Relaxed surfaces of TiAl3 (Pm-3m)

Miller indices refer to the conventional cell with roughly a = 4.0 Å. A slab's termination, or an adsorbate's site, needn't be the most stable one. Unless it was free, the lattice is the bulk crystal's, which may come from another functional.

A (221) slab (48 Al and 16 Ti atoms), relaxed in r2SCAN:
64
Lattice="5.5948 0 0 0 16.7843 0 0 0 25.2496" pbc="T T F"
Al 0 15.727 7.272
Ti 2.797 15.734 7.525
Al 1.394 13.446 7.905
Al 4.201 13.446 7.905
Al 1.416 5.063 8.017
Al 4.179 5.063 8.017
Al 0 2.792 8.478
Al 2.797 11.141 8.525
Ti 2.797 2.8 8.83
Ti 0 11.226 8.833
Al 1.38 0.48 9.216
Al 4.215 0.48 9.216
Al 1.405 8.864 9.157
Al 4.189 8.864 9.157
Al 0 6.569 9.799
Ti 2.797 6.566 10.016
Al 2.797 14.881 10.016
Ti 0 14.935 10.064
Al 1.376 4.21 10.631
Al 4.219 4.21 10.631
Al 1.416 12.586 10.646
Al 4.179 12.586 10.646
Ti 0 1.849 11.311
Al 2.797 1.856 11.308
Al 0 10.244 11.298
Ti 2.797 10.287 11.381
Al 1.397 7.937 11.9
Al 4.198 7.937 11.9
Al 1.405 16.316 11.966
Al 4.19 16.316 11.966
Ti 0 5.612 12.605
Al 2.797 5.599 12.602
Al 0 13.983 12.647
Ti 2.797 13.97 12.645
Al 1.392 3.265 13.284
Al 4.203 3.265 13.284
Al 1.4 11.644 13.349
Al 4.195 11.644 13.349
Al 0 0.942 13.941
Ti 2.797 0.949 13.939
Ti 0 9.295 13.868
Al 2.797 9.338 13.951
Al 1.382 6.996 14.604
Al 4.213 6.996 14.604
Al 1.421 15.372 14.619
Al 4.173 15.372 14.619
Ti 2.797 4.647 15.185
Al 0 4.701 15.233
Ti 0 13.016 15.234
Al 2.797 13.012 15.451
Al 1.417 2.318 16.034
Al 4.177 2.318 16.034
Al 1.392 10.717 16.093
Al 4.203 10.717 16.093
Ti 2.797 8.355 16.417
Ti 0 16.781 16.419
Al 0 8.441 16.724
Al 2.797 0.005 16.772
Al 1.381 14.518 17.232
Al 4.213 14.518 17.232
Al 1.403 6.136 17.345
Al 4.192 6.136 17.345
Ti 0 3.848 17.724
Al 2.797 3.855 17.977
